Relaxed structures: K2PdF3Br

In K2PdF3Br, every K atom was replaced by Ag or Tl. Each began in the structure of K2PdF3Br, and the atoms and the lattice relaxed within its symmetry.

K2PdF3Br (Amm2), relaxed in r2SCAN (GPAW):
{"group": "Amm2", "cell": {"a": 3.65, "b": 10.04, "c": 7.685}, "sites": [["Br", "2b", 0.5, 0, 0.5973], ["F", "2b", 0.5, 0, 0.0208], ["F", "4e", 0.5, 0.1977, 0.2748], ["K", "4d", 0, 0.2048, 0.9966], ["Pd", "2b", 0.5, 0, 0.2856]]}

K2PdF3Br (Amm2), relaxed in WC (SIESTA):
{"group": "Amm2", "cell": {"a": 3.663, "b": 9.896, "c": 7.817}, "sites": [["Br", "2b", 0.5, 0, 0.5891], ["F", "2b", 0.5, 0, 0.0239], ["F", "4e", 0.5, 0.1998, 0.2745], ["K", "4d", 0, 0.2087, 0.0007], ["Pd", "2b", 0.5, 0, 0.2831]]}

Ag2PdF3Br (Amm2), unstable to distortion according to a learned potential, relaxed in r2SCAN (GPAW):
{"group": "Amm2", "cell": {"a": 3.56, "b": 7.351, "c": 9.618}, "sites": [["Ag", "4d", 0, 0.2033, 0.9745], ["Br", "2b", 0.5, 0, 0.54], ["F", "2b", 0.5, 0, 0.075], ["F", "4e", 0.5, 0.2304, 0.7957], ["Pd", "2b", 0.5, 0, 0.2914]]}

Tl2PdF3Br (Amm2), relaxed in PBEsol (VASP):
{"group": "Amm2", "cell": {"a": 3.803, "b": 9.78, "c": 8.147}, "sites": [["Br", "2b", 0.5, 0, 0.5716], ["F", "2b", 0.5, 0, 0.0321], ["F", "4e", 0.5, 0.2013, 0.2744], ["Pd", "2b", 0.5, 0, 0.2797], ["Tl", "4d", 0, 0.2158, 0.0073]]}

Tl2PdF3Br (Amm2), relaxed in r2SCAN (GPAW):
{"group": "Amm2", "cell": {"a": 3.852, "b": 10.06, "c": 7.925}, "sites": [["Br", "2b", 0.5, 0, 0.5868], ["F", "2b", 0.5, 0, 0.0266], ["F", "4e", 0.5, 0.1972, 0.2759], ["Pd", "2b", 0.5, 0, 0.2836], ["Tl", "4d", 0, 0.2091, 0.9989]]}

Tl2PdF3Br (Amm2), relaxed in WC (SIESTA):
{"group": "Amm2", "cell": {"a": 3.806, "b": 9.818, "c": 8.187}, "sites": [["Br", "2b", 0.5, 0, 0.5723], ["F", "2b", 0.5, 0, 0.0316], ["F", "4e", 0.5, 0.2014, 0.274], ["Pd", "2b", 0.5, 0, 0.2792], ["Tl", "4d", 0, 0.2155, 0.0079]]}

Ag2PdF3Br (Amm2), held on the lattice of K2PdF3Br, relaxed in PBEsol (VASP):
{"group": "Amm2", "cell": {"a": 3.652, "b": 9.884, "c": 7.738}, "sites": [["Ag", "4d", 0, 0.2019, 0.5971], ["Br", "2b", 0.5, 0, 0.5495], ["F", "2b", 0.5, 0, 0.9893], ["F", "4e", 0.5, 0.2003, 0.2374], ["Pd", "2b", 0.5, 0, 0.2388]]}

Ag2PdF3Br (Amm2), held on the lattice of K2PdF3Br, relaxed in r2SCAN (GPAW):
{"group": "Amm2", "cell": {"a": 3.65, "b": 10.04, "c": 7.685}, "sites": [["Ag", "4d", 0, 0.2288, 0.5519], ["Br", "2b", 0.5, 0, 0.5733], ["F", "2b", 0.5, 0, 0.0026], ["F", "4e", 0.5, 0.2, 0.2548], ["Pd", "2b", 0.5, 0, 0.2575]]}

Ag2PdF3Br (Amm2), held on the lattice of K2PdF3Br, relaxed in WC (SIESTA):
{"group": "Amm2", "cell": {"a": 3.664, "b": 9.891, "c": 7.828}, "sites": [["Ag", "4d", 0, 0.2285, 0.5544], ["Br", "2b", 0.5, 0, 0.5661], ["F", "2b", 0.5, 0, 0.0077], ["F", "4e", 0.5, 0.2016, 0.2535], ["Pd", "2b", 0.5, 0, 0.257]]}
